Relaxed structures: P42/mcm AgTaF6(001) on P42/mnm SnO2(100)

2 cells of AgTaF6(001) on 3 of SnO2(100), with [100] along [010]; the film is strained by −2.9% and −4.0% in the plane and +4.8% along its normal. The learned potential PET-MAD placed the film on the substrate, for up to three pairs of terminations. DFT then relaxed up to 6 Å on each side of the interface, with the rest of the substrate held and the rest of the film rigid, and the same atoms of each slab alone.

The interface (8 Ag, 48 F, 48 O, 24 Sn and 8 Ta atoms), relaxed in r2SCAN+rVV10:
136
Lattice="0 4.7519 0 -9.6145 0 0 0 0 51.84" pbc="T T F"
O -6.41 1.725 6.794
O -3.206 1.725 6.794
O -0.001 1.725 6.794
Sn -8.013 2.321 7.829
Sn -4.808 2.321 7.829
Sn -1.603 2.321 7.829
O -6.41 3.425 8.688
O -3.205 3.425 8.688
O 0 3.425 8.688
O -8.013 0.973 9.346
O -4.809 0.973 9.346
O -1.604 0.973 9.346
Sn -6.411 0.005 10.23
Sn -3.206 0.005 10.23
Sn -0.001 0.005 10.23
O -8.013 3.822 11.138
O -4.809 3.822 11.138
O -1.604 3.822 11.138
O -6.41 1.451 11.69
O -3.205 1.451 11.69
O 0 1.451 11.69
Sn -8.012 2.376 12.602
Sn -4.807 2.376 12.602
Sn -1.602 2.376 12.602
O -6.41 3.3 13.526
O -3.205 3.3 13.526
O 0 3.3 13.526
O -8.012 0.923 14.055
O -4.807 0.923 14.055
O -1.602 0.923 14.055
Sn -6.41 0 14.978
Sn -3.205 0 14.978
Sn 0 0 14.978
O -8.012 3.828 15.902
O -4.807 3.828 15.902
O -1.602 3.828 15.902
O -6.41 1.452 16.431
O -3.205 1.452 16.431
O 0 1.452 16.431
Sn -8.012 2.376 17.354
Sn -4.807 2.376 17.354
Sn -1.602 2.376 17.354
O -6.41 3.3 18.278
O -3.205 3.3 18.278
O 0 3.3 18.278
O -8.012 0.923 18.807
O -4.807 0.923 18.807
O -1.602 0.923 18.807
Sn -6.41 0 19.73
Sn -3.205 0 19.73
Sn 0 0 19.73
O -8.012 3.811 20.613
O -4.805 3.81 20.641
O -1.604 3.812 20.62
O -6.393 1.429 21.209
O -3.211 1.435 21.218
O -0.009 1.405 21.235
Sn -7.999 2.383 22.069
Sn -4.799 2.386 22.147
Sn -1.622 2.403 22.101
O -9.605 3.384 22.901
O -6.422 3.384 22.943
O -3.198 3.401 22.985
O -7.971 1.099 23.659
O -4.81 1.068 23.731
O -1.637 1.117 23.695
Sn -9.604 0.034 24.343
Sn -6.405 4.639 24.526
Sn -3.213 4.687 24.595
O -4.821 3.86 25.424
O -8.096 3.985 25.409
O -1.493 3.972 25.383
Ag -0.063 2.693 26.684
F -3.277 0.899 26.855
F -7.865 1.351 27.319
F -6.413 3.989 27.677
F -2.198 3.382 27.83
F -0.969 1.022 28.058
Ta -2.65 0.29 28.613
F -8.833 3.849 28.735
Ta -7.347 0.321 28.873
F -4.277 4.257 29.147
F -5.975 1.589 29.194
F -3.164 1.819 29.61
F -8.559 1.393 29.903
F -1.759 4.448 30.184
F -6.785 4.125 30.418
Ag -4.873 2.736 31.13
Ag -0.191 2.89 31.127
F -6.845 1.801 32.179
F -2.047 1.855 32.206
F -8.78 4.696 32.235
F -3.914 4.721 32.165
Ta -7.755 0.854 33.556
Ta -2.948 0.854 33.556
F -9.107 2.186 33.557
F -4.299 2.186 33.557
F -6.405 4.274 33.555
F -1.597 4.274 33.555
F -6.822 1.792 34.927
F -2.015 1.792 34.927
F -8.689 4.665 34.925
F -3.882 4.665 34.925
Ag -5.355 3.235 35.992
Ag -0.548 3.235 35.992
F -8.681 1.779 37.029
F -3.874 1.779 37.029
F -6.845 4.683 37.024
F -2.038 4.683 37.024
Ta -7.761 0.854 38.411
Ta -2.953 0.854 38.411
F -6.402 2.195 38.411
F -1.594 2.195 38.411
F -9.118 4.263 38.411
F -4.311 4.263 38.411
F -8.675 1.773 39.801
F -3.868 1.773 39.801
F -6.839 4.678 39.789
F -2.031 4.678 39.789
Ag -0.215 3.543 40.792
Ag -5 3.658 40.897
F -1.681 1.984 41.787
F -6.851 2.313 41.884
F -8.589 0.226 42.052
F -3.157 4.55 42.342
F -4.202 2.141 42.721
F -6.074 0.071 42.95
Ta -7.585 1.243 43.303
Ta -2.552 1.321 43.334
F -8.99 2.484 43.421
F -1.052 0.401 43.926
F -2.282 2.849 44.405
F -6.528 2.213 44.598
F -8.039 0.131 44.735
Ag -4.808 3.591 44.677
F -3.606 0.699 44.856

The strained slab of P42/mcm AgTaF6(001) alone (8 Ag, 48 F and 8 Ta atoms), relaxed in r2SCAN+rVV10:
64
Lattice="0 4.7519 0 -9.6145 0 0 0 0 32" pbc="T T F"
F -2.266 0.852 7.117
F -7.465 0.245 7.281
Ag -1.029 3.756 7.3
F -8.948 2.34 7.416
F -3.576 3.009 7.598
F -4.818 0.567 8.047
Ta -3.308 1.463 8.645
F -6.488 2.62 8.561
Ta -7.889 1.375 8.708
F -9.396 0.21 9.092
F -1.651 2.282 9.253
F -2.701 4.688 9.624
F -6.849 0.371 9.937
F -8.598 2.451 10.133
F -4.169 2.124 10.198
Ag -0.905 3.737 11.1
Ag -5.701 3.623 11.199
F -6.749 1.835 12.242
F -1.984 1.826 12.193
F -8.655 4.728 12.185
F -3.851 4.692 12.213
Ta -7.755 0.924 13.572
Ta -2.948 0.924 13.572
F -9.107 2.256 13.573
F -4.3 2.256 13.573
F -6.405 4.344 13.572
F -1.597 4.344 13.572
F -6.822 1.863 14.944
F -2.015 1.863 14.944
F -8.689 4.735 14.941
F -3.882 4.735 14.941
Ag -5.355 3.305 16.009
Ag -0.548 3.305 16.009
F -6.845 0.001 17.04
F -2.038 0.001 17.04
F -8.681 1.85 17.045
F -3.874 1.85 17.045
Ta -7.761 0.924 18.427
Ta -2.953 0.924 18.427
F -6.402 2.265 18.427
F -1.595 2.265 18.427
F -9.118 4.333 18.428
F -4.311 4.333 18.428
F -8.675 1.843 19.818
F -3.868 1.843 19.818
F -6.839 4.749 19.806
F -2.032 4.749 19.806
Ag -0.215 3.614 20.808
Ag -5 3.729 20.913
F -1.681 2.054 21.803
F -6.851 2.383 21.9
F -8.589 0.296 22.068
F -3.157 4.62 22.358
F -4.202 2.212 22.737
F -6.074 0.141 22.966
Ta -7.585 1.314 23.32
Ta -2.552 1.391 23.351
F -8.99 2.554 23.437
F -1.052 0.472 23.943
F -2.282 2.92 24.422
F -6.528 2.283 24.614
Ag -4.808 3.661 24.693
F -8.039 0.202 24.752
F -3.606 0.769 24.872
